Relaxed structures: Fm-3m TiC(100) on F-43m AlAs(110)

12 cells of TiC(100) on 5 of AlAs(110), with [02-1] along [1-11]; the film is strained by +3.6% and −2.4% in the plane and −0.1% along its normal. The learned potential PET-MAD placed the film on the substrate, for up to three pairs of terminations. DFT then relaxed up to 6 Å on each side of the interface, with the rest of the substrate held and the rest of the film rigid, and the same atoms of each slab alone.

The interface (45 Al, 45 As, 72 C and 72 Ti atoms), relaxed in r2SCAN+rVV10:
234
Lattice="-8.0146 5.6672 0 -4.0073 -11.3344 0 0 0 43.2" pbc="T T F"
As -6.015 -7.254 7.056
As -10.022 -1.587 7.056
As -6.015 -1.587 7.056
As -2.008 -1.587 7.056
As -6.015 4.08 7.056
Al -8.018 -6.096 7.735
Al -4.011 -6.096 7.735
Al -8.018 -0.429 7.735
Al -4.011 -0.429 7.735
Al -8.018 5.238 7.735
Al -6.01 -8.486 9.178
Al -10.018 -2.819 9.178
Al -6.01 -2.819 9.178
Al -2.003 -2.819 9.178
Al -6.01 2.849 9.178
As -4.008 -9.909 9.291
As -8.015 -4.242 9.291
As -4.008 -4.242 9.291
As -8.015 1.426 9.291
As -4.008 1.426 9.291
As -6.01 -7.112 11.254
Al -8.013 -5.682 11.294
Al -4.006 -5.682 11.294
As -10.017 -1.445 11.254
As -6.01 -1.445 11.254
As -2.003 -1.445 11.254
Al -8.013 -0.015 11.294
Al -4.006 -0.015 11.294
As -6.01 4.222 11.254
Al -8.013 5.652 11.294
As -4.007 -9.918 13.277
Al -6.011 -8.501 13.277
As -8.015 -4.25 13.277
As -4.007 -4.25 13.277
Al -10.018 -2.834 13.277
Al -6.011 -2.834 13.277
Al -2.004 -2.834 13.277
As -8.015 1.417 13.277
As -4.007 1.417 13.277
Al -6.011 2.834 13.277
As -6.011 -7.084 15.28
Al -8.015 -5.667 15.28
Al -4.007 -5.667 15.28
As -10.018 -1.417 15.28
As -6.011 -1.417 15.28
As -2.004 -1.417 15.28
Al -8.015 0 15.28
Al -4.007 0 15.28
Al 0 0 15.28
As -6.011 4.25 15.28
As -4.007 -9.918 17.284
Al -6.011 -8.501 17.284
As -8.015 -4.25 17.284
As -4.007 -4.25 17.284
Al -10.018 -2.834 17.284
Al -6.011 -2.834 17.284
Al -2.004 -2.834 17.284
As -8.015 1.417 17.284
As -4.007 1.417 17.284
Al -6.011 2.834 17.284
As -5.972 -1.265 19.082
Al -4.001 -11.302 19.329
As -6.085 -7.051 19.312
Al -8.108 -5.678 19.273
Al -4.012 -5.738 19.259
As -10.02 -1.446 19.307
As -1.969 -1.406 19.326
Al -8.048 -0.023 19.263
As -6.048 4.192 19.277
Al -3.932 0.089 19.387
Al -5.997 -2.981 20.729
As -4.12 -9.684 21.234
As -8.061 -4.22 21.226
As -3.944 -4.248 21.177
Al -1.886 -2.946 21.238
Al -6.029 2.68 21.235
Al -6.121 -8.323 21.415
Al -10.043 -2.781 21.388
As -7.983 1.22 21.373
As -3.956 1.369 21.565
As -5.829 -1.696 22.691
As -6.291 4.428 22.795
Al -3.951 -10.932 23.262
Al -8.419 -5.607 23.287
As -1.559 -1.544 23.26
Al -3.818 -0.562 23.345
Al -7.656 -0.279 23.346
As -6.022 -6.441 23.368
Al -5.03 -4.003 23.361
As -10.258 -1.251 23.386
C -3.826 -10.384 25.169
C -0.862 -1.898 25.186
C -6.908 0.049 25.24
C -2.769 -7.542 25.25
C -5.815 -6.644 25.337
C -8.784 -5.62 25.297
C -4.804 -3.79 25.285
C -3.88 -0.858 25.339
C -2.835 1.909 25.347
Ti -4.856 -8.524 25.441
C -1.82 -4.674 25.423
Ti -9.769 -3.734 25.444
C -7.829 -2.823 25.409
Ti -5.886 -1.88 25.422
C -5.806 2.835 25.429
Ti -6.744 4.702 25.426
Ti -7.833 -7.58 25.486
Ti -3.745 -5.645 25.461
Ti -6.854 -4.688 25.526
Ti -2.816 -2.832 25.46
Ti -1.887 0.06 25.479
Ti -4.868 1.014 25.514
Ti -7.853 1.908 25.49
Ti -8.827 -0.918 25.585
C -4.813 -8.487 27.471
C -7.823 -7.53 27.52
C -3.82 -5.656 27.504
C -6.818 -4.709 27.532
C -9.844 -3.761 27.486
C -2.831 -2.794 27.501
C -5.832 -1.863 27.513
C -1.82 0.026 27.508
C -4.847 0.966 27.536
C -7.846 1.924 27.521
C -6.841 4.749 27.503
Ti -3.812 -10.383 27.558
Ti -2.818 -7.539 27.581
Ti -5.82 -6.598 27.559
Ti -8.832 -5.648 27.571
Ti -1.823 -4.689 27.591
Ti -4.83 -3.753 27.568
Ti -7.819 -2.807 27.596
Ti -0.834 -1.848 27.588
C -8.839 -0.926 27.584
Ti -3.86 -0.919 27.55
Ti -6.839 0.023 27.596
Ti -2.833 1.911 27.589
Ti -5.848 2.861 27.583
C -3.827 -10.366 29.666
Ti -4.828 -8.482 29.707
Ti -7.837 -7.533 29.706
C -2.829 -7.537 29.673
C -5.827 -6.594 29.674
C -8.838 -5.644 29.677
Ti -3.826 -5.643 29.707
Ti -6.831 -4.702 29.707
C -1.833 -4.695 29.697
Ti -9.835 -3.758 29.707
C -4.825 -3.756 29.676
C -7.836 -2.814 29.695
Ti -2.835 -2.807 29.705
Ti -5.828 -1.868 29.706
C -0.834 -1.861 29.665
Ti -8.835 -0.92 29.722
C -3.83 -0.917 29.685
C -6.837 0.027 29.685
Ti -1.832 0.026 29.707
Ti -4.836 0.967 29.704
Ti -7.839 1.915 29.71
C -2.82 1.913 29.679
C -5.833 2.865 29.694
Ti -6.827 4.751 29.71
Ti -3.829 -10.365 31.846
Ti -2.827 -7.531 31.846
Ti -5.833 -6.586 31.846
Ti -8.838 -5.642 31.846
Ti -1.825 -4.697 31.846
Ti -4.831 -3.753 31.846
Ti -7.836 -2.808 31.846
Ti -0.823 -1.864 31.846
Ti -3.829 -0.919 31.846
Ti -6.834 0.025 31.846
Ti -2.827 1.914 31.846
Ti -5.833 2.859 31.846
C -4.831 -8.477 31.854
C -7.836 -7.533 31.854
C -3.829 -5.644 31.854
C -6.834 -4.699 31.854
C -9.84 -3.755 31.854
C -2.827 -2.81 31.854
C -5.832 -1.866 31.854
C -8.838 -0.921 31.854
C -1.825 0.023 31.854
C -4.831 0.968 31.854
C -7.836 1.912 31.854
C -6.834 4.746 31.854
C -3.831 -10.367 34.002
Ti -4.83 -8.475 33.986
Ti -7.835 -7.53 33.986
C -2.829 -7.533 34.002
C -5.835 -6.588 34.002
C -8.84 -5.644 34.002
Ti -3.828 -5.641 33.986
Ti -6.834 -4.697 33.986
C -1.828 -4.699 34.002
Ti -9.839 -3.752 33.986
C -4.833 -3.755 34.002
C -7.838 -2.81 34.002
Ti -2.826 -2.807 33.986
Ti -5.832 -1.863 33.986
C -0.826 -1.866 34.002
Ti -8.837 -0.918 33.986
C -3.831 -0.921 34.002
C -6.837 0.023 34.002
Ti -1.824 0.026 33.986
Ti -4.83 0.971 33.986
Ti -7.835 1.915 33.986
C -2.829 1.912 34.002
C -5.835 2.857 34.002
Ti -6.833 4.749 33.986
Ti -3.829 -10.365 36.07
Ti -2.827 -7.531 36.07
Ti -5.833 -6.587 36.07
Ti -8.838 -5.642 36.07
Ti -1.825 -4.698 36.07
Ti -4.831 -3.753 36.07
Ti -7.836 -2.808 36.07
Ti -0.824 -1.864 36.07
Ti -3.829 -0.919 36.07
Ti -6.835 0.025 36.07
Ti -2.827 1.914 36.07
Ti -5.833 2.859 36.07
C -4.832 -8.477 36.168
C -7.837 -7.532 36.168
C -3.83 -5.643 36.168
C -6.835 -4.699 36.168
C -9.841 -3.754 36.168
C -2.828 -2.81 36.168
C -5.833 -1.865 36.168
C -8.839 -0.921 36.168
C -1.826 0.024 36.168
C -4.832 0.969 36.168
C -7.837 1.913 36.168
C -6.835 4.747 36.168

The strained slab of Fm-3m TiC(100) alone (72 C and 72 Ti atoms), relaxed in r2SCAN+rVV10:
144
Lattice="-8.0146 5.6672 0 -4.0073 -11.3344 0 0 0 24" pbc="T T F"
C -3.832 -10.37 6.588
C -2.83 -7.536 6.588
C -5.836 -6.592 6.588
C -8.841 -5.647 6.588
C -1.829 -4.703 6.588
C -4.834 -3.758 6.588
C -7.84 -2.814 6.588
C -0.827 -1.869 6.588
C -3.833 -0.925 6.588
C -6.838 0.02 6.588
C -2.831 1.909 6.588
C -5.836 2.853 6.588
Ti -4.833 -8.48 6.689
Ti -7.839 -7.536 6.689
Ti -3.831 -5.647 6.689
Ti -6.837 -4.702 6.689
Ti -9.842 -3.758 6.689
Ti -2.83 -2.813 6.689
Ti -5.835 -1.869 6.689
Ti -8.841 -0.924 6.689
Ti -1.828 0.021 6.689
Ti -4.833 0.965 6.689
Ti -7.839 1.91 6.689
Ti -6.837 4.743 6.689
Ti -3.832 -10.369 8.786
C -4.833 -8.481 8.757
C -7.839 -7.536 8.757
Ti -2.83 -7.536 8.786
Ti -5.835 -6.591 8.786
Ti -8.841 -5.647 8.787
C -3.832 -5.647 8.757
C -6.837 -4.702 8.757
Ti -1.828 -4.702 8.787
C -9.843 -3.758 8.757
Ti -4.833 -3.758 8.786
Ti -7.839 -2.813 8.787
C -2.83 -2.813 8.757
C -5.835 -1.869 8.757
Ti -0.826 -1.869 8.787
C -8.841 -0.924 8.757
Ti -3.832 -0.924 8.787
Ti -6.837 0.02 8.787
C -1.828 0.02 8.757
C -4.833 0.965 8.757
C -7.839 1.909 8.757
Ti -2.83 1.91 8.787
Ti -5.835 2.854 8.787
C -6.837 4.743 8.757
C -3.831 -10.37 10.913
Ti -4.833 -8.481 10.929
Ti -7.839 -7.536 10.929
C -2.83 -7.536 10.913
C -5.835 -6.592 10.913
C -8.841 -5.647 10.913
Ti -3.832 -5.647 10.929
Ti -6.837 -4.703 10.929
C -1.828 -4.703 10.913
Ti -9.842 -3.758 10.929
C -4.833 -3.758 10.913
C -7.839 -2.814 10.913
Ti -2.83 -2.813 10.929
Ti -5.835 -1.869 10.929
C -0.826 -1.869 10.913
Ti -8.841 -0.924 10.929
C -3.832 -0.925 10.913
C -6.837 0.02 10.913
Ti -1.828 0.02 10.929
Ti -4.833 0.965 10.929
Ti -7.839 1.909 10.929
C -2.83 1.909 10.913
C -5.835 2.853 10.913
Ti -6.837 4.743 10.929
Ti -3.831 -10.369 13.076
C -4.833 -8.482 13.084
C -7.839 -7.538 13.084
Ti -2.829 -7.535 13.076
Ti -5.835 -6.591 13.076
Ti -8.84 -5.646 13.076
C -3.831 -5.649 13.084
C -6.837 -4.704 13.084
Ti -1.828 -4.702 13.076
C -9.842 -3.76 13.084
Ti -4.833 -3.757 13.076
Ti -7.839 -2.813 13.076
C -2.829 -2.815 13.084
C -5.835 -1.87 13.084
Ti -0.826 -1.868 13.076
C -8.84 -0.926 13.084
Ti -3.831 -0.924 13.076
Ti -6.837 0.021 13.076
C -1.828 0.019 13.084
C -4.833 0.963 13.084
C -7.839 1.908 13.084
Ti -2.83 1.91 13.076
Ti -5.835 2.854 13.076
C -6.837 4.741 13.084
C -3.834 -10.371 15.232
Ti -4.832 -8.479 15.216
Ti -7.838 -7.535 15.216
C -2.832 -7.538 15.232
C -5.837 -6.593 15.232
C -8.843 -5.649 15.232
Ti -3.83 -5.646 15.216
Ti -6.836 -4.701 15.216
C -1.83 -4.704 15.232
Ti -9.841 -3.757 15.216
C -4.835 -3.759 15.232
C -7.841 -2.815 15.232
Ti -2.829 -2.812 15.216
Ti -5.834 -1.867 15.216
C -0.828 -1.87 15.232
Ti -8.839 -0.923 15.216
C -3.834 -0.926 15.232
C -6.839 0.019 15.232
Ti -1.827 0.022 15.216
Ti -4.832 0.966 15.216
Ti -7.838 1.911 15.216
C -2.832 1.908 15.232
C -5.837 2.852 15.232
Ti -6.836 4.744 15.216
Ti -3.831 -10.369 17.3
Ti -2.83 -7.536 17.3
Ti -5.835 -6.591 17.3
Ti -8.841 -5.647 17.3
Ti -1.828 -4.702 17.3
Ti -4.833 -3.758 17.3
Ti -7.839 -2.813 17.3
Ti -0.826 -1.869 17.3
Ti -3.832 -0.924 17.3
Ti -6.837 0.021 17.3
Ti -2.83 1.91 17.3
Ti -5.835 2.854 17.3
C -4.834 -8.481 17.398
C -7.839 -7.537 17.398
C -3.832 -5.648 17.398
C -6.838 -4.703 17.398
C -9.843 -3.759 17.398
C -2.83 -2.814 17.398
C -5.836 -1.87 17.398
C -8.841 -0.925 17.398
C -1.829 0.019 17.398
C -4.834 0.964 17.398
C -7.839 1.909 17.398
C -6.838 4.742 17.398
